Relaxed structures: InSb/GaSb on In0.5Ga0.5Sb(001)

Each layer is strained to the substrate's lattice, and an alloy is one quasirandom cell.

Bulk InSb, strained in its (001) plane (InSb), relaxed in r2SCAN+rVV10:
{"group": "I-4m2", "cell": {"a": 4.467, "c": 6.753}, "sites": [["In", "2a", 0, 0, 0], ["Sb", "2d", 0, 0.5, 0.75]]}

A superlattice of the two layers (6 Ga, 6 In and 12 Sb atoms), relaxed in r2SCAN:
24
Lattice="4.4675 0 0 0 4.4675 0 0 0 38.0141" pbc="T T T"
In 0 0 0.901
Sb 2.234 0 2.585
In 2.234 2.234 4.271
Sb 0 2.234 5.957
In 0 0 7.643
Sb 2.234 0 9.33
In 2.234 2.234 11.017
Sb 0 2.234 12.705
In 0 0 14.394
Sb 2.234 0 16.083
In 2.234 2.234 17.771
Sb 0 2.234 19.469
Ga 0 0 20.942
Sb 2.234 0 22.426
Ga 2.234 2.234 23.907
Sb 0 2.234 25.39
Ga 0 0 26.871
Sb 2.234 0 28.351
Ga 2.234 2.234 29.83
Sb 0 2.234 31.309
Ga 0 0 32.788
Sb 2.234 0 34.267
Ga 2.234 2.234 35.748
Sb 0 2.234 37.219
